Relaxed crystal structures

Bi2GeS5 (R-3m), relaxed in r2SCAN+rVV10:
{"group": "R-3m", "cell": {"a": 3.769, "c": 46.108}, "sites": [["Bi", "6c", 0, 0, 0.2093], ["Ge", "3a", 0, 0, 0], ["S", "3b", 0, 0, 0.5], ["S", "6c", 0, 0, 0.0902], ["S", "6c", 0, 0, 0.3055]]}

Bi2GeS5 (P21/c), relaxed in r2SCAN+rVV10:
{"group": "P2_1/c", "cell": {"a": 7.415, "b": 13.032, "c": 7.964, "beta": 103.31}, "sites": [["Bi", "4e", 0.2101, 0.104, 0.059], ["Bi", "4e", 0.8007, 0.162, 0.2873], ["Ge", "4e", 0.321, 0.12, 0.5832], ["S", "4e", 0.8439, 0.1101, -0.0255], ["S", "4e", 0.1222, 0.2073, 0.6967], ["S", "4e", 0.5361, 0.225, 0.531], ["S", "4e", 0.4238, -0.0016, 0.7772], ["S", "4e", 0.1401, 0.0375, 0.3609]]}

Bi2GeS5 (P21/c), relaxed in r2SCAN+rVV10:
{"group": "P2_1/c", "cell": {"a": 15.506, "b": 16.051, "c": 6.892, "beta": 98.82}, "sites": [["Bi", "4e", 0.1214, 0.1872, 0.126], ["Bi", "4e", 0.122, 0.0626, 0.6289], ["Bi", "4e", 0.1221, 0.688, 0.1275], ["Bi", "4e", 0.1234, 0.5621, 0.6257], ["Ge", "4e", 0.4627, 0.5764, 0.0707], ["Ge", "4e", 0.4949, 0.2315, 0.0934], ["S", "4e", 0.0005, 0.6867, 0.75], ["S", "4e", 0.0008, 0.5625, 0.2511], ["S", "4e", 0.2143, 0.1877, 0.4926], ["S", "4e", 0.216, 0.563, 0.9959], ["S", "4e", 0.2164, 0.6869, 0.4922], ["S", "4e", 0.2181, 0.0635, 0.9928], ["S", "4e", 0.3961, 0.6777, 0.88], ["S", "4e", 0.402, 0.0463, 0.4846], ["S", "4e", 0.4039, 0.2465, 0.8113], ["S", "4e", 0.4508, 0.6029, 0.3829]]}

Bi2GeS5 (Cmc21), relaxed in r2SCAN+rVV10:
{"group": "Cmc2_1", "cell": {"a": 23.637, "b": 5.751, "c": 5.781}, "sites": [["Bi", "8b", 0.1657, 0.2339, 0], ["Ge", "4a", 0, 0.3356, 0.1191], ["S", "4a", 0, 0.2936, 0.7374], ["S", "8b", 0.079, 0.2015, 0.2801], ["S", "8b", 0.2061, 0.1972, 0.4212]]}

Bi2GeS5 (P-1), relaxed in r2SCAN+rVV10:
{"group": "P-1", "cell": {"a": 8.911, "b": 6.968, "c": 8.081, "alpha": 100.7, "beta": 110.33, "gamma": 56.32}, "sites": [["Bi", "2i", 0.2681, 0.9424, 0.1323], ["Bi", "2i", -0.1353, 0.4085, 0.3293], ["Ge", "2i", 0.3907, 0.8724, 0.6371], ["S", "2i", 0.1715, 0.8887, 0.3894], ["S", "2i", 0.6774, 0.7363, 0.6334], ["S", "2i", 0.292, 0.1768, 0.8116], ["S", "2i", 0.4338, 0.6088, 0.804], ["S", "2i", -0.0762, 0.2995, 1.0236]]}

Bi2GeS5 (C2/m), relaxed in r2SCAN+rVV10:
{"group": "C2/m", "cell": {"a": 15.163, "b": 6.806, "c": 8.057, "beta": 110.11}, "sites": [["Bi", "4i", 0.1717, 0, 0.0911], ["Bi", "4i", 0.0151, 0.5, 0.2592], ["Ge", "4i", 0.1776, 0, 0.6178], ["S", "4i", 0.0683, 0, 0.3595], ["S", "4i", 0.3072, 0, 0.5545], ["S", "8j", 0.1701, 0.245, 0.7986], ["S", "4g", 0, 0.2553, 0]]}

Bi2GeS5 (C2/c), relaxed in r2SCAN+rVV10:
{"group": "C2/c", "cell": {"a": 17.975, "b": 8.4, "c": 12.813, "beta": 123.1}, "sites": [["Bi", "8f", 0.5484, 0.794, 0.4461], ["Bi", "8f", 0.1336, 0.3104, 0.822], ["Ge", "8f", 0.3203, 0.5803, 0.1692], ["S", "8f", 0.4243, 0.4478, 0.3327], ["S", "8f", 0.3792, 0.8207, 0.1901], ["S", "8f", 0.1939, 0.5851, 0.1578], ["S", "8f", 0.3127, 0.4468, 0.0137], ["S", "8f", 0.0252, 0.3955, 0.9068]]}

Bi2GeS5 (P-1), relaxed in r2SCAN+rVV10:
{"group": "P-1", "cell": {"a": 5.561, "b": 5.58, "c": 13.523, "alpha": 101.7, "beta": 90.38, "gamma": 89.27}, "sites": [["Bi", "2i", 0.9486, 0.7376, 0.3564], ["Bi", "2i", 0.4423, 0.2293, 0.3497], ["Ge", "2i", 0.9926, 0.06, 0.1093], ["S", "2i", 0.2233, 0.36, 0.1929], ["S", "2i", 0.7343, 0.8786, 0.1945], ["S", "2i", 0.7854, 0.2171, 0.9952], ["S", "2i", 0.9921, 0.2221, 0.4237], ["S", "2i", 0.4879, 0.7147, 0.4086]]}

Bi2GeS5 (Pbca), relaxed in r2SCAN+rVV10:
{"group": "Pbca", "cell": {"a": 14.71, "b": 13.461, "c": 7.857}, "sites": [["Bi", "8c", 0.0982, 0.1084, 0.0192], ["Bi", "8c", 0.8851, 0.1452, 0.3058], ["Ge", "8c", 0.1458, 0.1233, 0.5044], ["S", "8c", 0.9213, 0.1028, -0.007], ["S", "8c", 0.0455, 0.2078, 0.6551], ["S", "8c", 0.2402, 0.227, 0.3768], ["S", "8c", 0.217, 0.0133, 0.672], ["S", "8c", 0.0572, 0.0371, 0.327]]}

Bi2GeS5 (P21/c), relaxed in r2SCAN+rVV10:
{"group": "P2_1/c", "cell": {"a": 7.86, "b": 6.853, "c": 16.564, "beta": 117.76}, "sites": [["Bi", "4e", 0.0497, 0.2509, 0.4058], ["Bi", "4e", 0.3766, 0.6477, 0.3734], ["Ge", "4e", 0.1285, 0.2218, 0.6507], ["S", "4e", 0.0409, 0.0801, 0.2309], ["S", "4e", 0.1518, 0.6159, 0.9608], ["S", "4e", 0.2342, 0.0762, 0.0775], ["S", "4e", 0.3401, 0.5142, 0.2079], ["S", "4e", 0.4004, 0.2074, 0.9255]]}
